Relaxed structures: Fm-3m K2O(111) on P63/mmc MoSe2(0001)

4 cells of K2O(111) on 7 of MoSe2(0001), with [1-10] along [5-4-10]; the film is strained by −2.2% and −2.2% in the plane and +2.6% along its normal. The learned potential PET-MAD placed the film on the substrate, for up to three pairs of terminations. DFT then relaxed up to 6 Å on each side of the interface, with the rest of the substrate held and the rest of the film rigid, and the same atoms of each slab alone.

The interface (40 K, 28 Mo, 20 O and 56 Se atoms), relaxed in r2SCAN+rVV10:
144
Lattice="-1.655 8.5995 0 -6.6199 -5.733 0 0 0 57.6" pbc="T T F"
Se -6.615 -1.911 7.204
Se -3.305 -1.911 7.204
Se -4.96 0.955 7.204
Se -1.65 0.955 7.204
Se -6.615 3.822 7.204
Se -3.305 3.822 7.204
Se -1.65 6.688 7.204
Mo -6.617 -3.823 8.858
Mo -4.962 -0.956 8.858
Mo -1.652 -0.956 8.858
Mo -6.617 1.91 8.858
Mo -3.307 1.91 8.858
Mo -4.962 4.777 8.858
Mo -1.652 4.777 8.858
Se -6.617 -1.912 10.507
Se -3.307 -1.912 10.507
Se -4.962 0.954 10.507
Se -1.653 0.954 10.507
Se -6.617 3.821 10.507
Se -3.308 3.821 10.507
Se -1.653 6.687 10.507
Se -6.62 -3.822 13.792
Se -4.965 -0.955 13.792
Se -1.655 -0.956 13.792
Se -6.62 1.911 13.792
Se -3.31 1.911 13.792
Se -4.965 4.777 13.792
Se -1.655 4.777 13.792
Mo -6.62 -1.911 15.451
Mo -3.31 -1.911 15.451
Mo -4.965 0.956 15.451
Mo -1.655 0.955 15.451
Mo -6.62 3.822 15.451
Mo -3.31 3.822 15.451
Mo -1.655 6.689 15.451
Se -6.62 -3.822 17.111
Se -4.965 -0.955 17.111
Se -1.655 -0.956 17.111
Se -6.62 1.911 17.111
Se -3.31 1.911 17.111
Se -4.965 4.777 17.111
Se -1.655 4.777 17.111
Se -6.62 -1.911 20.355
Se -3.31 -1.911 20.355
Se -4.965 0.956 20.355
Se -1.655 0.955 20.355
Se -6.62 3.822 20.355
Se -3.31 3.822 20.355
Se -1.655 6.689 20.355
Mo -6.62 -3.822 22.014
Mo -4.965 -0.955 22.014
Mo -1.655 -0.956 22.014
Mo -6.62 1.911 22.014
Mo -3.31 1.911 22.014
Mo -4.965 4.777 22.014
Mo -1.655 4.777 22.014
Se -6.62 -1.911 23.674
Se -3.31 -1.911 23.674
Se -4.965 0.956 23.674
Se -1.655 0.955 23.674
Se -6.62 3.822 23.674
Se -3.31 3.822 23.674
Se -1.655 6.689 23.674
Se -6.629 -3.827 26.894
Se -4.974 -0.968 26.884
Se -1.665 -0.958 26.886
Se -6.636 1.91 26.883
Se -3.313 1.91 26.884
Se -4.977 4.77 26.886
Se -1.661 4.772 26.887
Mo -3.314 -1.922 28.543
Mo -4.975 0.95 28.53
Mo -6.63 3.817 28.55
Mo -3.319 3.824 28.543
Mo -1.671 6.68 28.543
Mo -6.63 -1.919 28.551
Mo -1.663 0.949 28.55
Se -6.629 -3.828 30.218
Se -4.961 -0.952 30.184
Se -1.665 -0.961 30.208
Se -6.628 1.891 30.183
Se -3.333 1.913 30.182
Se -4.975 4.771 30.208
Se -1.663 4.773 30.207
K -5.867 -1.482 33.307
K -2.465 1.375 33.311
K -6.642 2.899 33.313
K -3.335 5.713 33.259
O -4.17 -3.357 34.455
O -0.843 -0.5 34.456
O -4.989 0.933 34.451
O -1.686 3.79 34.453
K -6.648 -3.844 35.326
K -3.34 -0.982 35.285
K -7.472 0.459 35.278
K -4.157 3.321 35.279
K -4.157 -3.365 37.168
K -0.856 -0.507 37.168
K -4.992 0.936 37.163
K -1.688 3.81 37.168
O -6.647 -3.842 38.147
O -3.337 -0.977 38.148
O -7.474 0.458 38.148
O -4.164 3.325 38.148
K -5.819 -1.453 39.068
K -2.51 1.414 39.068
K -6.647 2.847 39.068
K -3.337 5.713 39.068
K -6.647 -3.842 40.922
K -3.337 -0.975 40.922
K -7.474 0.458 40.922
K -4.164 3.325 40.922
O -5.819 -1.454 41.875
O -2.509 1.412 41.875
O -6.647 2.845 41.875
O -3.337 5.712 41.875
K -4.165 -3.364 42.821
K -0.855 -0.497 42.821
K -4.992 0.936 42.821
K -1.682 3.802 42.821
K -5.819 -1.453 44.674
K -2.51 1.414 44.674
K -6.647 2.847 44.674
K -3.337 5.713 44.674
O -4.162 -3.366 45.604
O -0.852 -0.5 45.604
O -4.99 0.933 45.604
O -1.68 3.8 45.604
K -6.65 -3.844 46.56
K -3.34 -0.977 46.56
K -7.478 0.456 46.56
K -4.168 3.322 46.56
K -4.163 -3.365 48.408
K -0.853 -0.499 48.408
K -4.991 0.934 48.408
K -1.681 3.801 48.408
O -6.649 -3.844 49.349
O -3.339 -0.977 49.349
O -7.476 0.456 49.349
O -4.166 3.322 49.349
K -5.822 -1.458 50.431
K -2.512 1.409 50.431
K -6.65 2.842 50.431
K -3.34 5.708 50.431

The strained slab of Fm-3m K2O(111) alone (40 K and 20 O atoms), relaxed in r2SCAN+rVV10:
60
Lattice="-1.655 8.5995 0 -6.6199 -5.733 0 0 0 30.24" pbc="T T F"
K -5.824 -1.452 6.604
K -2.514 1.414 6.604
K -6.651 2.848 6.604
K -3.341 5.714 6.604
O -4.169 -3.362 7.631
O -0.859 -0.495 7.631
O -4.996 0.938 7.631
O -1.686 3.805 7.631
K -6.652 -3.84 8.574
K -3.342 -0.974 8.574
K -7.479 0.46 8.574
K -4.17 3.326 8.574
K -4.17 -3.361 10.421
K -0.86 -0.494 10.421
K -4.998 0.939 10.421
K -1.688 3.806 10.421
O -6.653 -3.837 11.364
O -3.343 -0.971 11.364
O -7.48 0.463 11.364
O -4.17 3.329 11.364
K -5.826 -1.448 12.317
K -2.516 1.419 12.317
K -6.653 2.852 12.317
K -3.343 5.718 12.317
K -6.653 -3.837 14.17
K -3.343 -0.97 14.17
K -7.481 0.463 14.17
K -4.171 3.33 14.17
O -5.826 -1.449 15.123
O -2.516 1.417 15.123
O -6.653 2.85 15.123
O -3.343 5.717 15.123
K -4.171 -3.359 16.069
K -0.861 -0.492 16.069
K -4.998 0.941 16.069
K -1.688 3.808 16.069
K -5.826 -1.448 17.923
K -2.516 1.419 17.923
K -6.653 2.852 17.923
K -3.343 5.718 17.923
O -4.168 -3.361 18.852
O -0.858 -0.495 18.852
O -4.996 0.938 18.852
O -1.686 3.805 18.852
K -6.656 -3.839 19.808
K -3.346 -0.972 19.808
K -7.484 0.461 19.808
K -4.174 3.328 19.808
K -4.17 -3.36 21.656
K -0.86 -0.494 21.656
K -4.997 0.939 21.656
K -1.687 3.806 21.656
O -6.655 -3.839 22.597
O -3.345 -0.972 22.597
O -7.482 0.461 22.597
O -4.172 3.328 22.597
K -5.828 -1.453 23.679
K -2.518 1.414 23.679
K -6.656 2.847 23.679
K -3.346 5.714 23.679
